Relaxed structures from a DFT study of Se on Si's site in Si (Fd-3m)

They can include metastable forms and reference structures, such as a clean host or a free molecule. Learned potentials proposed many of the starting structures, and made any amorphous part.

A periodic cell (SeSi255, charge +2), relaxed in HSE06:
256
Lattice="-10.8781 10.8781 10.8781 10.8781 -10.8781 10.8781 10.8781 10.8781 -10.8781" pbc="T T T"
Si 9.517 9.518 -9.516
Si 10.876 8.157 -8.159
Si 8.158 10.878 -8.158
Si 9.517 6.798 -6.797
Si 6.799 9.521 -6.798
Si 6.8 14.953 -6.8
Si 5.438 5.446 -5.44
Si 8.156 8.158 -5.441
Si 13.596 8.157 -5.444
Si 5.44 10.877 -5.437
Si 10.876 10.877 -5.444
Si 5.447 16.307 -5.431
Si 4.091 4.085 -4.074
Si 9.521 4.081 -4.077
Si 14.959 4.08 -4.078
Si 6.8 6.802 -4.077
Si 12.239 6.798 -4.084
Si 4.079 9.521 -4.078
Si 9.517 9.52 -4.084
Si 6.8 12.239 -4.078
Si 4.078 14.953 -4.078
Si 5.438 2.718 -2.712
Si 16.314 2.72 -2.718
Si 8.156 5.437 -2.722
Si 13.592 5.439 -2.72
Si 5.436 8.158 -2.721
Si 10.87 8.151 -2.729
Si 2.719 10.878 -2.719
Si 8.158 10.873 -2.72
Si 5.439 13.595 -2.718
Si 2.724 16.317 -2.719
Si 9.517 1.361 -1.361
Si 20.395 1.359 -1.355
Si 1.361 4.08 -1.355
Si 6.8 4.081 -1.357
Si 12.239 4.075 -1.361
Si 4.08 6.798 -1.361
Si 9.516 6.796 -1.362
Si 1.362 9.518 -1.36
Si 6.794 9.52 -1.361
Si 4.077 12.238 -1.36
Si 4.078 17.676 -1.355
Si 4.081 1.362 -1.349
Si 1.357 20.394 -1.349
Si -0.002 0.001 0.005
Si 5.44 -0.001 0.005
Si 10.876 -0.001 -0.001
Si 16.319 0.001 -0.001
Si 2.718 2.721 0.005
Si 8.156 2.717 0
Si 13.596 2.714 -0.001
Si -0.001 5.441 0.003
Si 5.436 5.437 0
Si 10.87 5.429 -0.008
Si 16.316 5.432 0.001
Si 13.563 8.139 -0.019
Si 2.718 8.157 -0.001
Si 8.148 8.151 -0.008
Si 10.858 10.844 -0.019
Si 0.005 10.879 -0.001
Si 5.434 10.877 -0.001
Si 2.72 13.599 -0.002
Si 8.151 13.597 0.001
Si 0.002 16.319 0
Si 4.08 -1.361 1.363
Si 9.517 -1.358 1.36
Si 14.958 -1.357 1.359
Si 1.358 1.361 1.363
Si 6.799 1.36 1.362
Si 12.237 1.357 1.359
Si 17.677 1.358 1.36
Si 4.079 4.08 1.362
Si 9.517 4.075 1.361
Si 14.959 4.069 1.358
Si 1.361 6.798 1.36
Si 6.794 6.798 1.361
Si 12.238 6.773 1.36
Si -1.35 9.516 1.358
Si 4.076 9.517 1.359
Si 9.493 9.518 1.36
Si 1.362 12.239 1.359
Si 6.788 12.24 1.358
Si -1.356 14.959 1.361
Si 4.077 14.958 1.36
Si 1.359 17.676 1.362
Si 5.44 -2.721 2.721
Si 10.876 -2.714 2.721
Si 16.318 -2.714 2.718
Si 2.719 0 2.72
Si 8.158 0 2.72
Si 13.597 0 2.72
Si -0.002 2.721 2.72
Si 5.44 2.721 2.719
Si 10.876 2.714 2.719
Si 16.318 2.714 2.721
Si -2.719 5.439 2.725
Si 2.719 5.439 2.72
Si 8.158 5.439 2.715
Si 13.597 5.42 2.72
Si 10.858 8.139 2.686
Si 0.005 8.157 2.721
Si 5.433 8.157 2.719
Si -2.701 10.878 2.72
Si 2.719 10.878 2.72
Si 8.139 10.878 2.72
Si 0.005 13.599 2.719
Si 5.433 13.599 2.721
Si 2.719 16.317 2.72
Si 9.517 -4.074 4.078
Si 14.959 -4.069 4.082
Si 1.359 -1.361 4.077
Si 6.799 -1.36 4.077
Si 12.237 -1.357 4.08
Si -1.361 1.36 4.077
Si 4.08 1.361 4.077
Si 9.517 1.358 4.08
Si 14.958 1.357 4.081
Si 1.359 4.08 4.077
Si 6.8 4.08 4.081
Si 12.235 4.069 4.082
Si -1.355 6.798 4.078
Si 4.077 6.798 4.08
Si 9.513 6.794 4.092
Si 14.957 6.773 4.079
Si -4.054 9.519 4.08
Si 1.362 9.517 4.08
Si 6.788 9.516 4.082
Si -1.35 12.24 4.082
Si 4.076 12.239 4.08
Si 9.493 12.238 4.08
Si -4.074 14.963 4.092
Si 1.362 14.958 4.08
Si 6.794 14.959 4.078
Si 12.151 9.432 4.166
Si 5.436 -5.438 5.44
Si 10.87 -5.429 5.447
Si 8.156 -2.717 5.44
Si 13.596 -2.714 5.441
Si 5.44 0.001 5.434
Si 10.876 0.001 5.441
Si -2.718 2.717 5.44
Si 2.72 2.721 5.434
Si 8.16 2.72 5.437
Si 13.599 2.714 5.441
Si 0.002 5.437 5.44
Si 5.439 5.441 5.437
Si 10.879 5.432 5.438
Si -2.71 8.151 5.447
Si 2.72 8.157 5.441
Si 8.151 8.159 5.438
Si 0.005 10.877 5.441
Si 5.434 10.88 5.441
Si -2.713 13.597 5.438
Si 2.718 13.599 5.441
Si 8.148 13.605 5.447
Si -0.001 16.316 5.437
Si -5.42 10.844 5.459
Si 9.516 -6.796 6.801
Si 6.8 -4.081 6.796
Si 12.239 -4.075 6.8
Si 4.081 -1.362 6.789
Si 9.517 -1.361 6.8
Si 1.357 1.362 6.789
Si 6.8 1.359 6.794
Si 12.237 1.358 6.8
Si -1.362 4.081 6.796
Si 4.078 4.08 6.794
Si 9.516 4.076 6.801
Si -4.077 6.797 6.802
Si 1.358 6.798 6.8
Si 6.795 6.797 6.801
Si 12.225 6.793 6.804
Si -6.799 9.518 6.824
Si -1.355 9.519 6.8
Si 4.077 9.518 6.8
Si 9.512 9.506 6.805
Si 1.361 12.238 6.8
Si 6.794 12.237 6.8
Si -4.074 12.25 6.805
Si 2.719 0 8.14
Si 5.446 2.727 8.149
Si 10.87 -8.151 8.169
Si 8.156 -5.437 8.161
Si 13.592 -5.439 8.159
Si 5.438 -2.719 8.152
Si 10.877 -2.717 8.161
Si 8.159 0.005 8.158
Si 0.001 2.719 8.152
Si 10.88 2.72 8.157
Si -2.717 5.437 8.161
Si 2.724 5.44 8.158
Si 8.161 5.441 8.157
Si -5.432 8.151 8.169
Si 0.002 8.158 8.161
Si 5.439 8.161 8.157
Si 10.879 8.159 8.166
Si -8.159 10.878 8.178
Si -2.719 10.873 8.159
Si 2.719 10.878 8.159
Si 8.158 10.883 8.159
Si -0.001 13.595 8.157
Si 6.8 -6.802 9.517
Si 4.091 -4.085 9.513
Si 9.521 -4.081 9.517
Si 1.359 -1.36 9.493
Si 6.804 -1.372 9.513
Si -1.365 1.372 9.513
Si 4.079 1.36 9.493
Si 9.523 1.359 9.517
Si -4.083 4.081 9.517
Si 1.347 4.085 9.513
Si 6.801 4.082 9.516
Si 12.236 4.081 9.517
Si -1.362 6.802 9.517
Si 4.078 6.804 9.517
Si 9.516 6.797 9.522
Si -4.079 9.52 9.523
Si 1.359 9.521 9.518
Si 6.8 9.517 9.517
Si 4.079 12.236 9.518
Si 8.157 -8.158 10.881
Si 8.165 -2.719 10.879
Si 5.458 0.034 10.859
Si 2.753 2.739 10.859
Si 8.168 2.727 10.871
Si -5.439 5.437 10.881
Si 0.001 5.446 10.879
Si 5.447 5.449 10.87
Si -8.158 8.157 10.884
Si -2.718 8.158 10.881
Si 2.72 8.164 10.877
Si 8.16 8.161 10.878
Si 9.517 -6.798 12.237
Si 6.804 -4.085 12.226
Si 4.165 -1.446 12.152
Si 1.273 1.446 12.152
Si 6.824 1.36 12.238
Si -1.366 4.085 12.226
Si 4.079 4.105 12.238
Si -4.079 6.798 12.237
Si 1.357 6.809 12.236
Si 6.8 6.804 12.239
Si 5.458 -2.739 13.632
Se 2.719 0 13.598
Si -0.02 2.739 13.632
Si 5.458 2.739 13.564
Si -2.72 5.44 13.603
Si 8.159 5.44 13.593
Si 2.719 5.458 13.598
Si 4.165 1.446 15.044
Si 1.359 4.105 14.958
Si -6.799 6.798 14.956
Si 2.753 -2.739 16.337
Si -0.02 0.034 16.337
Si 2.685 2.739 16.337
Si 1.359 1.36 17.703

A periodic cell (SeSi255, charge +1, net moment 1 μB), relaxed in HSE06:
256
Lattice="-10.8781 10.8781 10.8781 10.8781 -10.8781 10.8781 10.8781 10.8781 -10.8781" pbc="T T T"
Si 9.518 9.518 -9.517
Si 10.878 8.159 -8.159
Si 8.158 10.878 -8.158
Si 9.52 6.801 -6.798
Si 6.799 9.519 -6.799
Si 8.157 8.158 -5.441
Si 13.596 8.158 -5.441
Si 5.438 10.877 -5.439
Si 10.877 10.877 -5.442
Si 5.444 16.31 -5.433
Si 4.084 4.086 -4.072
Si 9.519 4.079 -4.079
Si 6.798 6.8 -4.079
Si 12.238 6.797 -4.082
Si 4.079 9.519 -4.079
Si 9.516 9.519 -4.082
Si 6.797 12.238 -4.081
Si 4.078 14.954 -4.077
Si 5.437 2.718 -2.717
Si 16.315 2.72 -2.718
Si 2.716 5.443 -2.715
Si 8.156 5.437 -2.721
Si 13.594 5.435 -2.724
Si 5.437 8.158 -2.721
Si 10.872 8.153 -2.726
Si 2.719 10.878 -2.719
Si 8.154 10.875 -2.724
Si 5.439 13.596 -2.718
Si 2.722 16.313 -2.715
Si 4.08 1.361 -1.354
Si 9.52 1.36 -1.358
Si 14.957 1.359 -1.36
Si 20.394 1.359 -1.356
Si 1.36 4.081 -1.356
Si 6.798 4.079 -1.359
Si 12.238 4.076 -1.361
Si 4.079 6.801 -1.358
Si 9.516 6.797 -1.361
Si 1.36 9.519 -1.36
Si 6.795 9.519 -1.361
Si 12.236 9.517 -1.375
Si 4.078 12.238 -1.359
Si 1.359 14.956 -1.358
Si 4.078 17.675 -1.356
Si 1.358 20.395 -1.354
Si -0.001 0.001 0.003
Si 5.439 -0.001 0.003
Si 10.878 -0.001 0.001
Si 16.316 0.001 0.001
Si 2.718 2.72 0.003
Si 8.157 2.718 0
Si 13.596 2.717 0
Si -0.001 5.44 0.002
Si 5.437 5.438 0
Si 10.872 5.432 -0.005
Si 16.315 5.436 0.002
Si 13.574 8.139 -0.019
Si 2.718 8.159 0.001
Si 8.151 8.153 -0.005
Si 0.002 10.879 -0.001
Si 5.436 10.877 0
Si 10.858 10.855 -0.019
Si 2.72 13.597 0.001
Si 8.155 13.596 0.002
Si 0.001 16.319 0
Si 4.079 -1.36 1.362
Si 9.518 -1.359 1.36
Si 14.957 -1.358 1.36
Si 1.359 1.36 1.362
Si 6.798 1.36 1.361
Si 12.238 1.358 1.36
Si 17.677 1.359 1.36
Si -1.358 4.077 1.36
Si 4.079 4.079 1.361
Si 9.516 4.076 1.36
Si 14.958 4.074 1.359
Si 1.36 6.799 1.36
Si 6.795 6.797 1.36
Si 12.236 6.783 1.359
Si -1.354 9.517 1.359
Si 4.077 9.519 1.36
Si 9.502 9.517 1.359
Si 1.361 12.238 1.36
Si 6.793 12.239 1.359
Si -1.357 14.959 1.36
Si 4.078 14.958 1.36
Si 1.359 17.677 1.361
Si 5.438 -2.719 2.721
Si 10.877 -2.717 2.721
Si 16.318 -2.717 2.719
Si 2.719 0 2.72
Si 8.158 0 2.72
Si 13.597 0 2.72
Si 0 2.719 2.721
Si 5.438 2.719 2.719
Si 10.877 2.717 2.719
Si 16.317 2.717 2.721
Si -2.716 5.435 2.723
Si 2.719 5.439 2.72
Si 8.154 5.435 2.717
Si 13.597 5.428 2.72
Si 10.859 8.14 2.696
Si 0.002 8.158 2.721
Si 5.436 8.158 2.719
Si -2.71 10.878 2.72
Si 2.719 10.878 2.72
Si 8.148 10.878 2.72
Si 0.002 13.599 2.719
Si 5.436 13.598 2.721
Si -2.716 16.321 2.717
Si 2.719 16.317 2.72
Si 4.079 -4.079 4.079
Si 9.516 -4.076 4.079
Si 14.958 -4.073 4.081
Si 1.36 -1.359 4.078
Si 6.799 -1.36 4.079
Si 12.238 -1.358 4.079
Si -1.36 1.36 4.079
Si 4.079 1.36 4.078
Si 9.518 1.359 4.079
Si 14.957 1.358 4.079
Si -4.078 4.076 4.079
Si 1.359 4.079 4.079
Si 6.797 4.078 4.08
Si 12.236 4.073 4.081
Si -1.357 6.797 4.079
Si 4.078 6.799 4.079
Si 9.511 6.792 4.085
Si 14.959 6.783 4.081
Si -4.064 9.517 4.081
Si 1.361 9.519 4.079
Si 6.792 9.517 4.081
Si -1.354 12.239 4.081
Si 4.077 12.238 4.079
Si 9.502 12.24 4.081
Si -4.073 14.964 4.085
Si 1.36 14.958 4.079
Si 12.139 9.42 4.178
Si 5.437 -5.438 5.44
Si 10.872 -5.432 5.445
Si 16.315 -5.436 5.438
Si 8.157 -2.718 5.44
Si 13.596 -2.717 5.44
Si 5.439 0.001 5.437
Si 10.878 0.001 5.439
Si -2.719 2.718 5.44
Si 2.72 2.72 5.437
Si 8.159 2.72 5.437
Si 13.598 2.717 5.44
Si 0.001 5.438 5.44
Si 5.439 5.44 5.437
Si 10.879 5.436 5.438
Si -2.713 8.153 5.445
Si 2.72 8.159 5.439
Si 8.155 8.16 5.438
Si 0.002 10.877 5.44
Si 5.436 10.879 5.44
Si -2.717 13.596 5.438
Si 2.718 13.597 5.439
Si 8.151 13.603 5.445
Si -0.001 16.316 5.437
Si -5.42 10.854 5.459
Si 9.516 -6.797 6.801
Si 6.798 -4.079 6.798
Si 12.238 -4.076 6.801
Si 4.08 -1.361 6.793
Si 9.52 -1.36 6.797
Si 1.358 1.361 6.793
Si 6.8 1.359 6.796
Si 12.238 1.359 6.799
Si -1.36 4.079 6.798
Si 4.078 4.081 6.796
Si 9.518 4.079 6.799
Si -4.078 6.797 6.801
Si 1.359 6.801 6.797
Si 6.798 6.799 6.799
Si 12.232 6.792 6.806
Si -6.798 9.517 6.815
Si -1.357 9.519 6.801
Si 4.078 9.519 6.799
Si 9.512 9.513 6.805
Si -4.073 12.243 6.806
Si 1.36 12.238 6.799
Si 6.795 12.238 6.801
Si 4.079 14.956 6.797
Si 2.719 0 8.148
Si 10.872 -8.153 8.166
Si 8.156 -5.437 8.161
Si 5.437 -2.718 8.156
Si 10.877 -2.718 8.16
Si 8.162 0.003 8.155
Si 0.001 2.718 8.156
Si 5.444 2.725 8.152
Si 10.88 2.72 8.158
Si -2.718 5.437 8.161
Si 2.722 5.443 8.155
Si 8.16 5.441 8.157
Si -5.434 8.153 8.166
Si 0.001 8.158 8.16
Si 5.439 8.161 8.158
Si 10.879 8.16 8.162
Si -8.159 10.878 8.17
Si -2.716 10.875 8.163
Si 2.719 10.878 8.159
Si 8.154 10.881 8.163
Si -0.001 13.596 8.158
Si 6.798 -6.8 9.519
Si 4.084 -4.086 9.512
Si 9.519 -4.079 9.519
Si 6.805 -1.365 9.512
Si -1.367 1.365 9.512
Si 4.08 1.361 9.503
Si 9.521 1.359 9.517
Si -4.081 4.079 9.519
Si 1.354 4.086 9.512
Si 6.8 4.081 9.517
Si -1.36 6.8 9.519
Si 4.078 6.802 9.517
Si 9.518 6.799 9.519
Si -4.078 9.519 9.522
Si 1.359 9.519 9.518
Si 6.797 9.518 9.52
Si 8.157 -8.158 10.88
Si 8.161 -2.718 10.88
Si 5.458 0.023 10.859
Si 2.742 2.739 10.859
Si 8.165 2.725 10.873
Si -5.439 5.438 10.88
Si 0.001 5.442 10.88
Si 5.444 5.446 10.873
Si -8.158 8.158 10.881
Si -2.719 8.158 10.88
Si 2.72 8.161 10.878
Si 8.159 8.161 10.878
Si 4.178 -1.46 12.139
Si 1.259 1.459 12.139
Si 6.805 -4.086 12.233
Si 6.814 1.361 12.237
Si -1.367 4.086 12.233
Si 4.08 4.095 12.237
Si -4.082 6.801 12.238
Si 1.358 6.805 12.237
Si 6.8 6.802 12.239
Si 5.458 -2.739 13.622
Se 2.719 0 13.598
Si -0.02 2.739 13.622
Si 5.458 2.739 13.575
Si -2.724 5.443 13.601
Si 2.719 5.45 13.598
Si -4.083 4.081 14.957
Si 1.358 4.095 14.959
Si 4.178 1.459 15.058
Si 2.743 -2.739 16.337
Si -0.019 0.024 16.336
Si 2.695 2.739 16.337
Si 1.358 1.361 17.694

A periodic cell (SeSi255), relaxed in HSE06:
256
Lattice="-10.8781 10.8781 10.8781 10.8781 -10.8781 10.8781 10.8781 10.8781 -10.8781" pbc="T T T"
Si 9.518 9.519 -9.518
Si 10.88 8.161 -8.159
Si 8.158 10.878 -8.158
Si 9.521 6.802 -6.799
Si 6.798 9.518 -6.799
Si 8.157 8.157 -5.44
Si 5.442 16.312 -5.435
Si 4.078 4.085 -4.073
Si 6.796 6.797 -4.081
Si 12.236 6.796 -4.081
Si 4.078 9.518 -4.079
Si 9.515 9.517 -4.081
Si 6.794 12.237 -4.083
Si 4.08 14.954 -4.076
Si 16.315 2.721 -2.717
Si 2.717 5.446 -2.712
Si 8.156 5.437 -2.721
Si 13.595 5.432 -2.726
Si 5.437 8.157 -2.72
Si 10.874 8.155 -2.724
Si 2.719 10.878 -2.719
Si 8.151 10.876 -2.726
Si 5.44 13.596 -2.718
Si 2.721 16.311 -2.713
Si 4.079 1.36 -1.358
Si 9.522 1.358 -1.355
Si 14.956 1.36 -1.359
Si 20.393 1.36 -1.357
Si 1.358 4.082 -1.357
Si 6.796 4.077 -1.361
Si 12.236 4.076 -1.362
Si 4.078 6.803 -1.356
Si 9.516 6.797 -1.36
Si 14.956 6.793 -1.366
Si 1.359 9.519 -1.359
Si 6.796 9.517 -1.362
Si 12.234 9.515 -1.367
Si 4.079 12.237 -1.359
Si 9.512 12.237 -1.366
Si 1.36 14.954 -1.356
Si 4.079 17.674 -1.356
Si -0.001 0.001 0.001
Si 5.438 -0.002 0.001
Si 10.88 -0.001 0.003
Si 16.315 0.001 0.002
Si 2.717 2.719 0.001
Si 8.156 2.718 -0.001
Si 13.596 2.719 0.001
Si -0.002 5.44 0.002
Si 5.437 5.437 -0.001
Si 10.874 5.433 -0.003
Si 13.581 8.14 -0.018
Si 2.718 8.161 0.003
Si 8.153 8.155 -0.003
Si 0 10.879 0
Si 5.438 10.876 0.001
Si 10.859 10.862 -0.018
Si 2.72 13.595 0.002
Si 0.001 16.318 -0.001
Si 4.078 -1.359 1.361
Si 9.518 -1.36 1.361
Si 14.956 -1.359 1.361
Si 1.36 1.359 1.361
Si 6.798 1.359 1.36
Si 12.238 1.359 1.361
Si 17.676 1.36 1.361
Si -1.357 4.075 1.361
Si 4.078 4.079 1.36
Si 9.515 4.076 1.359
Si 14.957 4.077 1.36
Si 1.359 6.799 1.361
Si 6.795 6.796 1.359
Si 12.234 6.79 1.357
Si -1.359 9.518 1.36
Si 4.078 9.519 1.361
Si 9.51 9.515 1.356
Si 1.36 12.237 1.361
Si 6.796 12.238 1.36
Si -1.358 14.96 1.359
Si 4.079 14.957 1.361
Si 1.36 17.677 1.36
Si 5.436 -2.717 2.721
Si 10.878 -2.719 2.721
Si 16.317 -2.719 2.719
Si 2.719 0 2.72
Si 8.158 0 2.72
Si 13.597 0 2.72
Si 0.002 2.717 2.721
Si 5.436 2.717 2.719
Si 10.877 2.719 2.719
Si 16.317 2.719 2.722
Si -2.713 5.432 2.722
Si 2.719 5.439 2.72
Si 8.152 5.433 2.718
Si 13.597 5.436 2.72
Si 10.86 8.141 2.703
Si 0 8.159 2.721
Si 5.438 8.158 2.719
Si -2.718 10.878 2.72
Si 2.719 10.878 2.72
Si 8.155 10.878 2.72
Si 0 13.598 2.718
Si 5.438 13.598 2.721
Si -2.714 16.324 2.718
Si 2.719 16.317 2.72
Si 4.078 -4.079 4.08
Si 9.515 -4.077 4.08
Si 14.957 -4.078 4.08
Si 1.36 -1.359 4.079
Si 6.798 -1.359 4.08
Si 12.238 -1.359 4.079
Si -1.36 1.359 4.08
Si 4.078 1.359 4.079
Si 9.518 1.36 4.079
Si 14.956 1.359 4.079
Si -4.077 4.076 4.081
Si 1.36 4.079 4.08
Si 6.795 4.076 4.078
Si 12.237 4.077 4.08
Si -1.358 6.796 4.081
Si 4.079 6.799 4.079
Si 9.512 6.793 4.079
Si 14.961 6.79 4.083
Si -4.072 9.515 4.083
Si 1.36 9.519 4.079
Si 6.796 9.518 4.08
Si -1.359 12.238 4.08
Si 4.078 12.237 4.079
Si 9.51 12.241 4.083
Si -4.074 14.963 4.079
Si 1.359 14.957 4.079
Si 12.128 9.409 4.189
Si 5.437 -5.438 5.441
Si 10.874 -5.434 5.443
Si 2.718 -2.72 5.439
Si 8.157 -2.718 5.441
Si 13.596 -2.719 5.439
Si 0 -0.002 5.439
Si 5.439 0.001 5.439
Si 10.88 0.001 5.437
Si 16.314 -0.001 5.437
Si -2.719 2.718 5.441
Si 2.72 2.719 5.439
Si 8.159 2.721 5.438
Si 13.598 2.719 5.44
Si 0.001 5.438 5.441
Si 5.44 5.44 5.438
Si 10.88 5.441 5.437
Si -2.715 8.155 5.443
Si 2.72 8.161 5.437
Si 8.16 8.161 5.437
Si 0 10.877 5.439
Si 5.438 10.879 5.44
Si -2.722 13.595 5.437
Si 2.718 13.595 5.437
Si 8.153 13.601 5.443
Si -0.002 16.316 5.438
Si -5.421 10.862 5.458
Si 9.516 -6.798 6.801
Si 6.796 -4.078 6.801
Si 12.237 -4.077 6.802
Si 4.079 -1.36 6.797
Si 9.521 -1.359 6.796
Si 1.359 1.36 6.798
Si 6.801 1.361 6.797
Si 12.238 1.36 6.799
Si -1.358 4.077 6.801
Si 4.079 4.082 6.797
Si 9.52 4.081 6.797
Si -4.079 6.797 6.801
Si 1.36 6.803 6.796
Si 6.8 6.801 6.797
Si 12.238 6.793 6.805
Si -6.796 9.515 6.807
Si -1.358 9.517 6.802
Si 4.079 9.519 6.799
Si 9.512 9.519 6.805
Si -4.074 12.237 6.805
Si 1.359 12.237 6.799
Si 6.795 12.239 6.802
Si -1.362 14.955 6.797
Si 4.078 14.953 6.795
Si 10.874 -8.155 8.164
Si 8.156 -5.437 8.161
Si 5.436 -2.717 8.161
Si 10.876 -2.718 8.16
Si 2.719 0 8.156
Si 8.164 0.002 8.153
Si 0.002 2.717 8.161
Si 5.442 2.723 8.154
Si 10.879 2.721 8.158
Si -2.718 5.437 8.161
Si 2.721 5.446 8.152
Si 8.16 5.441 8.157
Si -5.436 8.155 8.164
Si 0.001 8.157 8.16
Si 5.44 8.16 8.158
Si 10.88 8.161 8.157
Si -8.159 10.878 8.162
Si -2.713 10.876 8.166
Si 2.719 10.878 8.159
Si 8.152 10.88 8.165
Si -5.442 13.595 8.157
Si -0.002 13.596 8.158
Si 6.796 -6.797 9.521
Si 9.516 -4.078 9.521
Si 6.804 -1.359 9.513
Si 4.082 1.363 9.511
Si 9.52 1.36 9.516
Si -4.078 4.077 9.521
Si 1.36 4.085 9.513
Si 6.8 4.08 9.517
Si -1.359 6.797 9.521
Si 4.079 6.801 9.516
Si 9.52 6.801 9.517
Si -9.519 9.518 9.521
Si -4.077 9.517 9.521
Si 1.36 9.518 9.519
Si 6.795 9.519 9.522
Si 8.156 -8.158 10.88
Si 5.436 -5.437 10.881
Si 8.156 -2.717 10.881
Si 5.456 0.016 10.861
Si -2.718 2.717 10.881
Si 2.735 2.737 10.861
Si 8.163 2.723 10.875
Si -5.439 5.437 10.88
Si 0.002 5.437 10.881
Si 5.442 5.444 10.875
Si -8.158 8.158 10.879
Si -2.719 8.157 10.88
Si 2.72 8.159 10.879
Si 8.159 8.16 10.877
Si 4.188 -1.47 12.129
Si 1.248 1.47 12.128
Si 6.804 -4.085 12.239
Si 6.806 1.363 12.235
Si -1.366 4.085 12.239
Si 4.082 4.087 12.235
Si -4.084 6.803 12.239
Si 1.359 6.8 12.238
Si 6.801 6.801 12.238
Si 5.456 -2.738 13.614
Se 2.719 0 13.598
Si -0.019 2.737 13.614
Si 5.456 2.737 13.582
Si -2.727 5.446 13.6
Si 2.719 5.441 13.598
Si -4.083 4.082 14.959
Si 1.355 4.087 14.961
Si 4.189 1.47 15.069
Si 2.735 -2.737 16.335
Si -0.018 0.016 16.335
Si 2.703 2.737 16.336
Si 5.436 5.437 16.315
Si 1.356 1.363 17.686
